Relaxed point defects in BeSiP2 (I-42d)

Each is one defect in a periodic cell, named by the atoms that it adds and removes. Nearby atoms may have rearranged, and its site needn't be the most stable one. Unless it was free, the lattice is the bulk crystal's, which may come from another functional.

One interstitial Si atom (Be12P24Si13, charge +2), loosely relaxed in r2SCAN:
49
Lattice="2.5585 -7.6756 -5.1001 2.5585 7.6756 -5.1001 7.6756 -2.5585 5.1001" pbc="T T T"
Be 5.167 -2.445 -7.545
P 3.919 1.295 -6.427
P 3.797 -3.803 -6.337
P 6.449 -1.316 -6.324
Be 2.657 2.429 -5.232
Si 5.127 -5.135 -5.079
Be 7.678 -2.561 -5.07
Si 5.141 -0.005 -5.069
Si 10.204 0.004 -5.084
P 3.777 -6.404 -3.824
P 6.448 -3.828 -3.825
P 11.555 -3.806 -3.843
P 3.774 -1.272 -3.825
P 8.884 -1.281 -3.799
P 6.48 1.292 -3.809
P 3.869 3.819 -3.842
Be 2.583 -5.099 -2.588
Si 5.111 -2.555 -2.553
Be 2.579 -0.001 -2.554
Si 5.13 -7.661 -2.548
Be 7.639 -5.098 -2.544
Si 10.211 -2.557 -2.532
Be 7.664 -0.029 -2.543
Si 5.138 2.51 -2.504
P 6.391 -6.325 -1.265
P 3.836 -3.904 -1.287
P 8.942 -3.903 -1.276
P 1.27 -1.189 -1.296
P 6.378 -1.202 -1.274
P 3.824 1.205 -1.268
P 8.962 1.245 -1.302
P 6.359 3.948 -1.301
P 8.885 -9.068 -1.228
Si 2.584 -2.508 -0.071
Be 5.113 -5.103 -0.004
Be 10.212 -5.077 0.011
Si 7.64 -2.568 -0.039
Be 0.013 0.009 -0.008
Be 5.096 -0.01 -0.002
Si 7.597 2.591 -0.027
P 9.029 -6.402 1.255
P 6.327 -3.829 1.277
P 3.889 -1.278 1.273
P 8.983 -1.304 1.296
Si 9.239 1.234 1.26
P 6.263 1.296 1.283
Si 7.708 -5.099 2.506
Be 5.099 -2.56 2.522
Si 7.556 -0.04 2.603

One interstitial Si atom (Be12P24Si13, charge +3, atomic moments summing to 0.5 μB), loosely relaxed in r2SCAN:
49
Lattice="2.5585 -7.6756 -5.1001 2.5585 7.6756 -5.1001 7.6756 -2.5585 5.1001" pbc="T T T"
Be 5.145 -2.534 -7.64
Si 7.682 0.005 -7.633
P 6.399 -1.323 -6.361
P 3.843 1.37 -6.352
P 3.907 -3.75 -6.344
Be 2.586 -7.643 -5.075
Si 5.135 -5.136 -5.075
Be 2.585 -2.576 -5.103
Be 7.664 -2.506 -5.085
Si 5.13 0.016 -5.102
Si 10.229 0.018 -5.077
Be 7.684 2.542 -5.105
Be 2.651 2.604 -5.078
P 3.794 -6.391 -3.8
P 6.479 -3.826 -3.837
P 11.625 -3.779 -3.777
P 3.773 -1.267 -3.845
P 8.903 -1.262 -3.797
P 6.451 1.302 -3.816
P 3.798 3.873 -3.793
Si 5.033 -2.64 -2.637
Be 7.685 0.033 -2.62
Be 2.574 -5.12 -2.543
Be 7.593 -5.052 -2.484
Si 10.251 -2.523 -2.527
Be 2.662 -0.061 -2.481
Si 5.14 2.587 -2.536
P 6.406 -6.336 -1.264
P 3.841 -3.913 -1.256
P 9.003 -3.94 -1.292
P 6.391 -1.297 -1.295
P 1.297 -1.179 -1.252
P 3.867 1.236 -1.271
P 8.992 1.338 -1.283
P 6.38 3.979 -1.273
P 8.932 -9.032 -1.221
Si 7.66 -2.713 -0.016
Si 2.58 -2.547 -0.001
Be 5.057 -0.017 0.006
Si 7.7 0.016 -0.041
Si 7.709 2.754 0.001
P 9.061 -6.409 1.267
P 6.313 -3.865 1.304
P 3.908 -1.275 1.295
P 8.971 -1.299 1.299
P 6.402 1.314 1.297
Si 7.804 -5.041 2.468
Be 5.13 -2.53 2.551
Si 7.684 0.008 2.736

One interstitial Si atom (Be12P24Si13, charge +1, atomic moments summing to 0.3 μB), loosely relaxed in r2SCAN:
49
Lattice="2.5585 -7.6756 -5.1001 2.5585 7.6756 -5.1001 7.6756 -2.5585 5.1001" pbc="T T T"
Be 5.133 -2.386 -7.555
P 3.81 -3.792 -6.351
P 3.916 1.311 -6.428
P 6.445 -1.31 -6.326
Be 2.641 2.358 -5.201
Si 5.128 -5.125 -5.086
Be 7.677 -2.553 -5.07
Si 5.132 0.002 -5.066
Si 10.209 0.001 -5.093
Be 7.667 2.55 -5.099
P 3.772 -6.401 -3.834
P 6.453 -3.827 -3.82
P 11.537 -3.765 -3.818
P 3.768 -1.278 -3.826
P 8.851 -1.235 -3.799
P 6.488 1.275 -3.793
P 3.876 3.818 -3.813
Si 5.128 -7.655 -2.553
Be 2.581 -5.1 -2.59
Be 7.65 -5.106 -2.555
Si 10.186 -2.506 -2.554
Be 2.56 -0.022 -2.553
Be 7.656 5.113 -2.561
Si 5.109 -2.556 -2.55
Be 7.662 -0.024 -2.515
Si 5.139 2.49 -2.506
P 8.913 -9.035 -1.257
P 6.395 -6.323 -1.27
P 3.834 -3.91 -1.279
P 8.954 -3.902 -1.298
P 1.251 -1.199 -1.281
P 6.382 -1.225 -1.258
P 3.809 1.193 -1.271
P 8.98 1.235 -1.272
P 6.356 3.938 -1.288
Si 2.572 -2.516 -0.055
Be 10.221 -10.214 -0.013
Be 10.21 -5.08 -0.002
Si 7.642 -2.614 -0.021
Be 5.09 -0.016 -0.004
Si 7.614 2.594 0
Si 9.342 1.287 1.228
P 9.026 -6.398 1.255
P 6.301 -3.849 1.284
P 8.989 -1.353 1.265
P 3.89 -1.284 1.278
P 6.264 1.291 1.27
Si 7.692 -5.11 2.512
Si 7.626 -0.023 2.533

P in place of one Be atom (Be11P25Si12, charge +3), loosely relaxed in r2SCAN:
48
Lattice="2.5585 -7.6756 -5.1001 2.5585 7.6756 -5.1001 7.6756 -2.5585 5.1001" pbc="T T T"
Be 5.174 -2.569 -7.648
Si 7.698 -0.064 -7.599
Be 5.051 2.581 -7.639
P 3.833 -3.741 -6.381
P 6.377 -1.356 -6.351
P 3.842 1.353 -6.364
Si 5.155 -5.076 -5.169
Be 7.66 -2.584 -5.099
P 12.788 -2.552 -5.094
Si 5.101 0.002 -5.085
Be 7.658 2.546 -5.111
Be 2.564 2.566 -5.11
Si 10.185 0.024 -5.037
Si 5.154 5.075 -5.046
P 3.806 -6.356 -3.789
P 11.54 -3.871 -3.794
P 6.439 -3.849 -3.806
P 3.756 -1.285 -3.812
P 8.863 -1.296 -3.821
P 6.458 1.275 -3.835
P 3.773 3.824 -3.822
Be 7.68 -5.114 -2.562
Be 7.649 -0.005 -2.564
Be 2.576 0.058 -2.576
Si 5.127 2.544 -2.561
Si 10.163 2.537 -2.585
Be 7.663 5.051 -2.571
Si 5.11 -2.547 -2.544
Si 10.202 -2.501 -2.507
P 8.927 -8.987 -1.31
P 6.407 -6.33 -1.291
P 3.827 -3.904 -1.296
P 8.956 -3.914 -1.288
P 1.311 -1.229 -1.305
P 6.392 -1.209 -1.276
P 3.85 1.21 -1.278
P 8.953 1.188 -1.287
P 6.382 3.9 -1.276
Si 7.647 2.517 -0.072
Be 10.228 -5.095 -0.006
Si 7.676 -2.553 -0.028
Be 5.135 0.008 -0.009
P 6.327 -3.836 1.242
P 9.029 -1.281 1.249
P 9.017 -6.37 1.271
P 3.927 -1.269 1.284
P 6.341 1.285 1.291
Si 7.748 0.029 2.505

P in place of one Be atom (Be11P25Si12, charge +2, atomic moments summing to 0.4 μB), relaxed in r2SCAN:
48
Lattice="2.5585 -7.6756 -5.1001 2.5585 7.6756 -5.1001 7.6756 -2.5585 5.1001" pbc="T T T"
Be 5.17 -2.568 -7.646
Si 7.693 -0.052 -7.625
Be 5.057 2.561 -7.648
P 3.836 -3.747 -6.382
P 6.392 -1.351 -6.362
P 3.833 1.351 -6.357
Si 5.137 -5.098 -5.162
Be 7.665 -2.571 -5.098
Si 5.114 0 -5.093
Si 10.168 0.058 -5.069
Be 7.668 2.549 -5.096
Be 2.558 2.563 -5.093
Si 5.184 5.048 -5.076
P 3.776 -6.383 -3.807
P 11.523 -3.864 -3.751
P 6.438 -3.847 -3.824
P 3.77 -1.286 -3.828
P 8.867 -1.275 -3.822
P 6.458 1.278 -3.826
P 3.784 3.828 -3.824
Be 7.668 -5.108 -2.564
Be 2.598 0.039 -2.59
Be 7.654 0.002 -2.552
Si 10.213 2.54 -2.562
Si 5.126 2.551 -2.554
Be 7.664 5.082 -2.562
Si 5.112 -2.56 -2.544
Si 10.189 -2.506 -2.504
P 8.855 -8.906 -1.314
P 6.37 -6.302 -1.297
P 3.856 -3.948 -1.297
P 8.939 -3.904 -1.274
P 1.435 -1.309 -1.335
P 6.389 -1.212 -1.272
P 3.849 1.209 -1.281
P 8.96 1.204 -1.273
P 6.388 3.911 -1.275
Si 7.654 2.54 -0.051
Be 10.226 -5.099 -0.008
Si 7.66 -2.556 -0.004
Be 5.128 0.005 -0.008
P 9.013 -6.382 1.265
P 6.334 -3.839 1.286
P 3.925 -1.278 1.272
P 9.015 -1.281 1.272
P 6.336 1.292 1.28
Si 7.712 0.036 2.52
P 7.65 -2.583 5.05

Be in place of one P atom (Be13P23Si12, charge +1), loosely relaxed in r2SCAN:
48
Lattice="2.5585 -7.6756 -5.1001 2.5585 7.6756 -5.1001 7.6756 -2.5585 5.1001" pbc="T T T"
Be 5.152 -2.536 -7.68
Si 7.617 -0.051 -7.549
Be 4.881 2.778 -7.414
P 3.835 -3.689 -6.461
P 3.86 1.288 -6.365
P 6.399 -1.422 -6.303
Si 5.052 -5.055 -5.192
Be 7.688 -2.606 -5.064
Si 5.149 -0.035 -5.068
Si 10.22 -0.011 -5.084
Be 7.694 2.541 -5.088
Be 2.575 2.567 -5.097
Si 5.134 5.129 -5.066
Be 4.072 -6.364 -3.805
P 6.434 -3.866 -3.827
P 11.584 -3.832 -3.828
P 3.769 -1.283 -3.819
P 8.894 -1.293 -3.812
P 6.476 1.281 -3.819
P 3.794 3.837 -3.83
Be 7.65 -5.139 -2.564
Si 5.128 -2.556 -2.565
Si 10.225 -2.565 -2.556
Be 2.577 0.027 -2.574
Be 7.676 -0.005 -2.553
Si 5.132 2.559 -2.548
Be 7.684 5.11 -2.546
P 8.968 -8.954 -1.296
P 6.404 -6.35 -1.256
P 3.864 -3.899 -1.261
P 8.936 -3.904 -1.295
P 1.322 -1.211 -1.291
P 6.381 -1.2 -1.276
P 3.827 1.242 -1.294
P 8.981 1.203 -1.288
P 6.417 3.903 -1.27
Be 9.976 4.888 -0.276
Be 10.247 -5.089 -0.04
Si 7.672 -2.545 -0.024
Be 5.088 0.021 -0.017
Si 7.683 2.537 -0.023
P 9.049 -6.398 1.232
P 6.348 -3.828 1.269
P 9.021 -1.275 1.255
P 3.896 -1.249 1.298
P 6.326 1.284 1.253
Si 7.686 -5.113 2.543
Si 7.698 0.04 2.508

Be in place of one P atom (Be13P23Si12, charge +3), loosely relaxed in r2SCAN:
48
Lattice="2.5585 -7.6756 -5.1001 2.5585 7.6756 -5.1001 7.6756 -2.5585 5.1001" pbc="T T T"
Be 5.354 0.044 -7.717
Be 5.156 -2.553 -7.641
Be 4.981 2.755 -7.544
P 3.803 -3.748 -6.382
P 3.923 1.258 -6.45
P 6.433 -1.329 -6.343
Si 5.302 -4.919 -5.302
Be 7.756 -2.603 -5.094
Be 2.577 2.617 -5.098
Si 5.155 -0.018 -5.011
P 6.449 -3.834 -3.795
P 11.566 -3.817 -3.802
P 3.759 -1.275 -3.818
P 8.887 -1.248 -3.846
P 6.486 1.317 -3.827
P 3.8 3.863 -3.831
Si 5.08 -7.586 -2.626
Be 7.705 -5.121 -2.565
Si 10.156 -2.562 -2.571
Be 2.553 0.032 -2.581
Be 7.669 0.01 -2.566
Si 5.148 2.587 -2.562
Si 5.111 -2.518 -2.543
P 8.966 -8.966 -1.3
P 6.369 -6.288 -1.312
P 3.853 -3.882 -1.276
P 8.936 -3.893 -1.279
P 1.304 -1.196 -1.293
P 6.4 -1.183 -1.284
P 3.852 1.211 -1.299
P 9.003 1.205 -1.323
P 6.444 3.914 -1.288
Be 10.093 5 -0.186
Si 7.651 -7.652 -0.05
Si 7.696 2.505 -0.073
Be 5.131 -5.088 -0.017
Be 10.229 -5.075 -0.015
Si 2.574 -2.525 -0.004
Si 7.668 -2.533 -0.022
Be 5.135 0.023 -0.009
P 9.018 -6.377 1.209
P 9.051 -1.27 1.226
P 6.331 -3.802 1.255
P 3.886 -1.226 1.262
P 6.364 1.299 1.262
Si 7.68 -5.08 2.517
Be 5.127 -2.526 2.528
Si 7.712 0 2.495

Be in place of one P atom (Be13P23Si12, charge -1), loosely relaxed in r2SCAN:
48
Lattice="2.5585 -7.6756 -5.1001 2.5585 7.6756 -5.1001 7.6756 -2.5585 5.1001" pbc="T T T"
Be 5.113 -2.534 -7.666
Si 7.609 0.054 -7.627
Be 4.948 2.611 -7.56
P 3.856 -3.74 -6.397
P 6.412 -1.374 -6.342
P 3.824 1.295 -6.348
Si 5.068 -5.13 -5.067
Be 2.572 -2.558 -5.115
Be 7.672 -2.564 -5.07
Be 12.67 -2.514 -5.086
Si 5.133 -0.041 -5.084
Si 10.232 -0.013 -5.104
Be 7.687 2.543 -5.1
Si 5.097 5.127 -5.098
Be 3.93 -6.591 -4.013
P 6.469 -3.832 -3.828
P 11.558 -3.833 -3.85
P 3.761 -1.286 -3.801
P 8.899 -1.283 -3.809
P 6.46 1.28 -3.827
P 3.774 3.832 -3.825
Si 5.128 -2.576 -2.559
Si 10.225 -2.583 -2.552
Be 7.648 5.121 -2.569
Be 7.647 -5.13 -2.545
Be 2.548 0.01 -2.529
Be 7.669 -0.003 -2.55
Si 5.116 2.552 -2.543
Si 10.242 2.574 -2.521
P 8.911 -9.022 -1.308
P 3.831 -3.931 -1.293
P 8.939 -3.91 -1.269
P 6.378 -1.215 -1.262
P 3.829 1.24 -1.276
P 8.947 1.215 -1.265
P 6.391 3.905 -1.271
P 6.405 -6.355 -1.247
P 1.249 -1.166 -1.221
Si 7.664 -2.559 0.001
Be 5.078 -0.002 0.003
Be 10.217 -0.005 0.017
Si 7.648 2.553 0.014
P 9.024 -6.402 1.267
P 6.328 -3.84 1.28
P 3.862 -1.274 1.276
P 8.995 -1.275 1.289
P 6.308 1.262 1.279
Si 7.662 0.017 2.576

Be in place of one P atom (Be13P23Si12, charge -3), relaxed in r2SCAN:
48
Lattice="2.5585 -7.6756 -5.1001 2.5585 7.6756 -5.1001 7.6756 -2.5585 5.1001" pbc="T T T"
Be 5.124 -2.547 -7.656
P 3.862 -3.765 -6.379
P 6.437 -1.347 -6.379
P 3.861 1.359 -6.369
Be 2.571 -2.569 -5.106
Be 7.666 -2.563 -5.083
Si 5.141 -0.024 -5.127
Be 2.568 2.551 -5.099
Si 4.948 -5.229 -4.962
P 6.451 -3.851 -3.852
P 11.612 -3.812 -3.871
Be 3.694 -6.413 -3.814
P 3.789 -1.277 -3.819
P 8.93 -1.285 -3.829
P 6.48 1.282 -3.846
P 3.799 3.839 -3.828
Si 4.994 -7.565 -2.668
Be 2.574 -5.115 -2.583
Be 7.648 -5.12 -2.555
Si 5.131 -2.598 -2.563
Si 10.285 -2.555 -2.555
Be 7.694 0 -2.566
Be 2.574 0.012 -2.538
Si 5.124 2.536 -2.54
P 8.953 -9.04 -1.298
P 6.398 -6.373 -1.286
P 3.821 -3.921 -1.295
P 8.971 -3.893 -1.285
P 1.275 -1.189 -1.259
P 6.393 -1.213 -1.28
P 8.962 1.23 -1.274
P 3.819 1.258 -1.261
P 6.408 3.903 -1.279
Si 7.707 -7.666 -0.023
Be 5.144 -5.12 -0.038
Si 2.588 -2.533 0
Si 7.682 -2.55 -0.013
Be 5.076 -0.007 -0.006
Si 7.667 2.563 0.02
P 9.032 -6.404 1.3
P 6.344 -3.83 1.266
P 3.874 -1.264 1.307
P 9.007 -1.264 1.279
P 6.314 1.264 1.27
Si 7.709 -5.109 2.539
Be 5.108 -2.537 2.516
Si 7.667 0.02 2.578
Be 7.682 -2.532 5.081

Be in place of one P atom (Be13P23Si12, charge +2, atomic moments summing to 0.5 μB), loosely relaxed in r2SCAN:
48
Lattice="2.5585 -7.6756 -5.1001 2.5585 7.6756 -5.1001 7.6756 -2.5585 5.1001" pbc="T T T"
Be 5.37 0.008 -7.704
Be 5.147 -2.552 -7.635
Be 4.988 2.749 -7.556
P 3.937 1.253 -6.453
P 3.845 -3.734 -6.398
P 6.446 -1.353 -6.322
Si 5.136 -5.086 -5.152
Be 7.736 -2.629 -5.069
Be 2.581 2.625 -5.09
Si 5.167 -0.032 -5.009
P 8.882 -1.247 -3.851
P 6.447 -3.839 -3.824
P 11.572 -3.796 -3.821
P 3.765 -1.281 -3.82
P 6.482 1.327 -3.825
P 3.809 3.876 -3.834
Si 5.049 -7.59 -2.627
Be 7.681 -5.104 -2.578
Si 10.16 -2.555 -2.579
Si 5.136 -2.534 -2.56
Be 2.582 0.041 -2.577
Be 7.669 0.017 -2.571
Si 5.13 2.584 -2.544
P 8.974 -8.95 -1.311
P 6.368 -6.297 -1.323
P 3.856 -3.877 -1.284
P 8.94 -3.891 -1.286
P 1.308 -1.185 -1.299
P 6.403 -1.185 -1.287
P 3.852 1.232 -1.296
P 9.006 1.211 -1.323
P 6.449 3.92 -1.289
Be 10.108 5.032 -0.181
Si 7.649 -7.652 -0.054
Si 7.696 2.514 -0.072
Be 5.131 -5.094 -0.021
Be 10.25 -5.085 -0.044
Si 2.578 -2.518 -0.012
Si 7.681 -2.523 -0.026
Be 5.125 0.034 -0.032
P 9.02 -6.373 1.199
P 6.338 -3.797 1.248
P 9.053 -1.258 1.235
P 3.883 -1.215 1.259
P 6.36 1.307 1.256
Si 7.688 -5.075 2.514
Be 5.128 -2.517 2.525
Si 7.723 0.042 2.507

Be in place of one Si atom (Be13P24Si11, charge -2), relaxed in r2SCAN:
48
Lattice="2.5585 -7.6756 -5.1001 2.5585 7.6756 -5.1001 7.6756 -2.5585 5.1001" pbc="T T T"
Be 5.115 -0.006 -10.19
Be 5.164 -2.54 -7.637
Si 7.643 -0.049 -7.605
Be 5.076 2.53 -7.631
P 3.846 -3.771 -6.37
P 6.351 -1.305 -6.328
P 3.88 1.3 -6.323
Si 5.122 -5.129 -5.1
Be 2.577 -2.533 -5.071
Be 7.65 -2.536 -5.134
Be 5.116 -0.004 -5.108
Si 10.215 -0.001 -5.093
Be 2.589 2.538 -5.133
Be 7.646 2.53 -5.068
Si 5.121 5.094 -5.102
P 3.822 -1.241 -3.871
P 6.413 1.229 -3.873
P 3.783 -6.407 -3.811
P 6.447 -3.829 -3.825
P 11.568 -3.834 -3.808
P 8.884 -1.288 -3.822
P 3.783 3.822 -3.819
Be 7.667 -5.109 -2.553
Si 5.068 -2.533 -2.58
Be 2.582 -0.044 -2.58
Be 7.652 0.034 -2.582
Si 5.169 2.522 -2.588
Be 7.668 5.114 -2.557
Si 10.264 -2.506 -2.513
Si 10.237 2.551 -2.543
P 8.95 -9.017 -1.271
P 6.392 -6.335 -1.277
P 3.84 -3.915 -1.28
P 8.963 -3.895 -1.281
P 1.283 -1.218 -1.267
P 6.394 -1.219 -1.285
P 3.841 1.218 -1.291
P 8.956 1.21 -1.267
P 6.389 3.901 -1.268
Si 7.672 -2.562 -0.011
Be 5.114 -0.003 -0.011
Si 7.681 2.568 -0.006
P 9.015 -6.395 1.268
P 6.338 -3.844 1.277
P 3.893 -1.274 1.271
P 9.019 -1.283 1.271
P 6.34 1.279 1.278
Si 7.687 -0.004 2.555

Be in place of one Si atom (Be13P24Si11, charge -1, atomic moments summing to 0.6 μB), relaxed in r2SCAN:
48
Lattice="2.5585 -7.6756 -5.1001 2.5585 7.6756 -5.1001 7.6756 -2.5585 5.1001" pbc="T T T"
Be 5.116 -0.001 -10.195
Be 5.147 -2.544 -7.642
Si 7.647 -0.036 -7.617
Be 5.09 2.539 -7.636
P 3.847 -3.764 -6.377
P 6.336 -1.302 -6.356
P 3.896 1.302 -6.354
Si 5.119 -5.126 -5.107
Be 2.576 -2.536 -5.068
Be 7.64 -2.532 -5.11
Be 5.117 -0.004 -5.053
Si 10.22 0 -5.097
Be 2.593 2.532 -5.106
Be 7.652 2.532 -5.063
Si 5.12 5.099 -5.102
P 3.82 -1.247 -3.878
P 6.417 1.242 -3.874
P 3.781 -6.403 -3.825
P 6.446 -3.828 -3.832
P 11.572 -3.83 -3.823
P 8.88 -1.283 -3.829
P 3.79 3.817 -3.824
Be 7.666 -5.115 -2.551
Si 5.069 -2.535 -2.57
Be 2.582 -0.039 -2.57
Be 7.65 0.025 -2.566
Si 5.161 2.523 -2.568
Be 7.669 5.114 -2.553
Si 10.257 -2.522 -2.515
Si 10.24 2.553 -2.54
P 8.95 -9.019 -1.278
P 6.39 -6.333 -1.28
P 3.841 -3.914 -1.28
P 8.954 -3.902 -1.286
P 1.287 -1.215 -1.272
P 6.395 -1.221 -1.286
P 3.841 1.209 -1.289
P 8.957 1.202 -1.278
P 6.39 3.908 -1.272
Si 7.674 -2.564 -0.006
Be 5.113 -0.006 -0.002
Si 7.679 2.562 0.004
P 9.014 -6.39 1.262
P 6.337 -3.846 1.274
P 3.897 -1.279 1.269
P 9.023 -1.284 1.268
P 6.338 1.271 1.276
Si 7.69 -0.002 2.56

Si in place of one Be atom (Be11P24Si13, charge +2), loosely relaxed in r2SCAN:
48
Lattice="2.5585 -7.6756 -5.1001 2.5585 7.6756 -5.1001 7.6756 -2.5585 5.1001" pbc="T T T"
Be 5.151 -2.574 -7.643
Si 7.698 -0.04 -7.609
Be 5.076 2.581 -7.637
P 3.836 -3.757 -6.374
P 6.385 -1.351 -6.363
P 3.842 1.35 -6.369
Si 5.151 -5.085 -5.142
Be 7.668 -2.569 -5.101
Si 12.788 -2.557 -5.098
Si 5.109 0.001 -5.094
Si 10.199 0.023 -5.064
Be 7.662 2.552 -5.107
Si 5.142 5.081 -5.068
P 3.817 -6.352 -3.781
P 11.526 -3.88 -3.784
P 6.454 -3.835 -3.817
P 3.771 -1.283 -3.821
P 8.878 -1.287 -3.824
P 6.457 1.278 -3.832
P 3.771 3.827 -3.823
Be 7.676 -5.113 -2.562
Be 2.578 0.034 -2.579
Be 7.657 -0.004 -2.563
Si 5.122 2.549 -2.558
Si 10.187 2.535 -2.58
Be 7.655 5.076 -2.577
Si 5.115 -2.551 -2.546
Si 10.204 -2.522 -2.512
P 8.914 -8.977 -1.323
P 6.402 -6.323 -1.28
P 3.834 -3.906 -1.286
P 8.949 -3.909 -1.278
P 1.319 -1.248 -1.319
P 6.393 -1.209 -1.276
P 3.843 1.211 -1.278
P 8.951 1.196 -1.283
P 6.386 3.904 -1.277
Si 7.646 2.525 -0.051
Be 10.232 -5.1 -0.005
Si 7.67 -2.556 -0.017
Be 5.123 0.001 -0.008
Be 10.236 0.002 -0.008
P 9.018 -6.382 1.268
P 6.327 -3.838 1.257
P 3.908 -1.273 1.274
P 9.022 -1.281 1.259
P 6.331 1.28 1.279
Si 7.721 0.026 2.512

P in place of one Si atom (Be24P49Si23, charge +1), relaxed in r2SCAN:
96
Lattice="-7.6756 -7.6756 -5.1001 7.6756 -7.6756 -5.1001 5.1171 -5.1171 10.2002" pbc="T T T"
P 1.214 -14.069 -8.932
Be 0.032 -12.792 -7.642
P -1.259 -14.024 -6.358
P 1.29 -11.568 -6.374
P 0.002 -15.352 -5.101
Be -2.554 -12.788 -5.077
Be 2.559 -12.796 -5.121
Si -5.113 -10.235 -5.094
Si 0.005 -10.222 -5.102
Si 5.111 -10.247 -5.112
Be -2.56 -7.668 -5.091
P 3.783 -16.634 -3.826
P 1.327 -14.095 -3.844
P -1.342 -11.5 -3.825
P 3.765 -11.524 -3.825
P -3.777 -8.957 -3.813
P 6.457 -8.965 -3.832
P 1.348 -8.944 -3.829
P -1.337 -6.388 -3.829
P 3.785 -6.388 -3.811
Be 2.561 -15.379 -2.553
Si 5.116 -12.801 -2.556
Be 2.558 -10.232 -2.56
Si 5.116 -7.699 -2.554
Si -5.111 -7.649 -2.556
Be -2.552 -5.112 -2.556
Si -0.022 -12.786 -2.546
Be -2.557 -10.227 -2.541
Be 7.65 -10.235 -2.546
Si 0.003 -7.666 -2.549
Be 2.561 -5.113 -2.543
P 1.286 -16.566 -1.265
P 3.832 -14.142 -1.285
P 1.287 -11.457 -1.292
P 6.392 -11.461 -1.277
P -3.843 -11.437 -1.274
P -1.271 -9.015 -1.276
P 3.835 -9.021 -1.276
P 8.937 -9.001 -1.26
P -3.83 -6.328 -1.278
P 1.28 -6.324 -1.271
P -1.273 -3.904 -1.279
P 3.85 -3.907 -1.271
Si 2.573 -17.913 0.01
Be 5.116 -15.361 0
Be 0.005 -15.345 0.006
Si -2.564 -12.783 0.012
Si 2.568 -12.791 -0.006
Si 7.676 -12.8 0
Be 0.003 -10.239 -0.009
Be 5.119 -10.235 -0.022
Be 10.234 -10.233 0.022
Si -2.551 -7.676 -0.001
Si 2.556 -7.672 0
Be 0 -5.109 0.008
Be 0.004 -0.007 -0.003
P 3.908 -16.641 1.293
P 1.225 -14.066 1.276
P 6.327 -14.072 1.272
P -1.206 -11.514 1.273
P 3.916 -11.508 1.273
P 9.025 -11.521 1.275
P 1.218 -8.96 1.269
P 6.349 -8.933 1.255
P -1.21 -6.398 1.273
P 3.898 -6.389 1.274
P 1.217 -3.824 1.288
Si 7.685 -15.347 2.539
Si 2.566 -10.234 2.547
Be 0.004 -7.679 2.546
Be 5.121 -7.645 2.545
Si 2.563 -15.349 2.557
Be 0.006 -12.792 2.551
Be 5.121 -12.792 2.552
Be 10.241 -12.798 2.555
Si -2.548 -10.24 2.553
Si 7.706 -10.235 2.556
Si 2.558 -5.109 2.559
P -1.271 -14.011 3.824
P 3.834 -14 3.83
P 8.955 -14.008 3.823
P 1.286 -11.576 3.823
P 6.404 -11.566 3.816
P 11.519 -11.58 3.826
P -1.278 -8.889 3.821
P 3.855 -8.889 3.806
P 1.283 -6.463 3.821
P 6.395 -6.455 3.832
Be 7.688 -12.787 5.099
Si 0.006 -10.229 5.093
Si 5.125 -10.226 5.098
Be 2.569 -7.675 5.09
P 1.352 -8.955 6.366
P 6.469 -8.953 6.375
P 3.773 -6.398 6.375
Si 5.123 -7.673 7.65
